Relaxed structures: Y0.5Bi0.5LuO3/PbZr0.75Ti0.25O3 on CaZrO3(001)

Each layer is strained to the substrate's lattice, and an alloy is one ordered cell. In a superlattice, the layers' middles were held while the interfaces relaxed.

Bulk Y0.5Bi0.5LuO3, strained in its (001) plane, started from a⁻a⁻c⁺ tilts (Y0.5Bi0.5LuO3), relaxed in r2SCAN:
{"group": "P2_1/m", "cell": {"a": 5.671, "b": 8.456, "c": 5.671, "beta": 90.0}, "sites": [["Bi", "2e", 0.0154, 0.25, 0.539], ["Lu", "2a", 0, 0, 0], ["Lu", "2d", 0.5, 0, 0.5], ["O", "2e", 0.1428, 0.75, 0.0403], ["O", "2e", 0.3692, 0.75, 0.566], ["O", "4f", 0.1924, 0.0797, 0.3067], ["O", "4f", 0.3226, 0.0693, 0.8194], ["Y", "2e", 0.4819, 0.25, 0.0499]]}

Bulk Y0.5Bi0.5LuO3, strained in its (001) plane, started from a⁻a⁻c⁻ tilts (Y0.5Bi0.5LuO3), relaxed in r2SCAN:
{"group": "Pmma", "cell": {"a": 8.636, "b": 5.671, "c": 5.671}, "sites": [["Bi", "2e", 0.25, 0, 0.9594], ["Lu", "2b", 0, 0.5, 0], ["Lu", "2c", 0, 0, 0.5], ["O", "2e", 0.25, 0, 0.3694], ["O", "2f", 0.25, 0.5, 0.1506], ["O", "8l", 0.0872, 0.2557, 0.7445], ["Y", "2f", 0.25, 0.5, 0.5369]]}

A superlattice of the two layers (6 Bi, 13 Lu, 72 O, 11 Pb, 3 Ti, 7 Y and 8 Zr atoms), relaxed in r2SCAN:
120
Lattice="5.671 0 0 0 5.671 0 -0.1614 -0.0467 50.3886" pbc="T T T"
O 3.756 0.899 0.167
O 4.769 3.751 0.17
O 0.201 5.557 2.029
Pb 2.803 0.214 2.193
O 2.566 2.698 2.191
Pb 5.612 2.972 2.223
O 4.13 1.347 3.981
Zr 5.65 0.023 4.142
Ti 2.762 2.858 4.142
O 4.25 4.077 4.053
O 1.447 1.397 4.321
O 1.444 4.158 4.34
Pb 2.838 0.131 6.166
O 3.031 2.647 6.207
Pb 5.514 2.929 6.215
O 5.39 5.648 6.236
O 1.705 4.58 8.119
O 0.999 1.763 8.341
Zr 2.777 2.819 8.329
O 4.555 3.874 8.317
Zr 5.612 5.654 8.329
O 3.848 1.057 8.539
Pb 0.005 2.851 10.441
O 0.113 5.45 10.415
O 2.578 2.999 10.469
Pb 2.732 5.601 10.505
O 4.221 1.545 12.282
O 1.496 1.321 12.476
Ti 2.747 2.81 12.494
O 3.999 4.299 12.511
Zr 5.583 5.646 12.494
O 1.274 4.075 12.706
Pb 2.763 0.019 14.482
O 2.917 2.621 14.519
Pb 5.49 2.769 14.546
O 5.382 0.17 14.572
O 1.62 4.544 16.431
O 0.899 1.744 16.68
Zr 2.698 2.781 16.672
O 4.47 3.844 16.702
Zr 5.542 5.619 16.667
O 3.761 1.015 16.865
Pb -0.035 2.798 18.729
O 2.399 2.957 18.787
O 0.043 5.422 18.762
Pb 2.679 5.528 18.804
O 3.98 1.38 20.507
O 3.918 4.239 20.845
Ti 2.738 2.75 20.919
Zr 5.511 5.606 20.871
O 1.286 1.377 21.028
O 1.353 4.246 21.208
Y 2.741 0.03 22.587
O 2.934 2.381 22.771
O 4.963 0.111 22.864
Pb 5.571 2.791 22.929
O 1.81 4.732 24.241
O 0.73 1.953 24.791
Lu 2.667 2.8 25.034
Lu -0.013 5.625 25.063
O 3.8 1.076 25.615
O 4.396 3.983 25.621
Bi 5.453 2.556 27.024
O 0.733 0.203 27.123
O 1.975 3.225 27.093
Y 2.904 5.368 27.136
O 4.389 3.974 28.497
O 3.749 1.037 28.643
Lu 2.71 2.822 29.222
Lu 5.547 5.633 29.242
O 0.98 1.697 29.924
O 1.682 4.605 29.855
Bi -0.049 3.011 31.346
Y 2.584 0.25 31.362
O 3.433 2.429 31.361
O 4.715 5.407 31.356
O 0.93 1.693 32.802
O 1.668 4.6 32.889
Lu 2.674 2.789 33.476
Lu 5.51 5.624 33.476
O 3.68 0.977 34.062
O 4.418 3.885 34.15
O 0.648 0.182 35.59
Bi 5.422 2.568 35.59
O 1.932 3.163 35.59
Y 2.777 5.341 35.59
O 4.418 3.885 37.03
O 3.68 0.977 37.117
Lu 2.674 2.789 37.704
Lu 5.51 5.624 37.704
O 1.668 4.6 38.29
O 0.93 1.693 38.378
Y 2.571 0.236 39.818
O 3.416 2.415 39.818
Bi -0.074 3.01 39.818
O 4.7 5.396 39.818
O 0.932 1.693 41.26
O 1.68 4.611 41.356
Lu 2.667 2.79 41.935
Lu 5.517 5.623 41.928
O 3.709 1.002 42.539
O 4.398 3.907 42.625
O 0.67 0.182 44.045
Bi 5.389 2.559 44.043
O 1.919 3.163 44.042
Y 2.8 5.334 44.045
O 4.413 3.877 45.501
O 3.72 0.987 45.558
Lu 2.64 2.775 46.145
Lu -0.121 5.611 46.122
O 1.675 4.584 46.762
O 0.983 1.618 46.902
Y 2.532 0.266 48.294
O 3.356 2.437 48.251
Bi -0.132 2.993 48.326
O 4.727 5.4 48.274
O 0.917 1.567 49.785
O 1.488 4.533 49.757
Zr 5.385 5.607 50.277
Lu 2.675 2.841 50.361
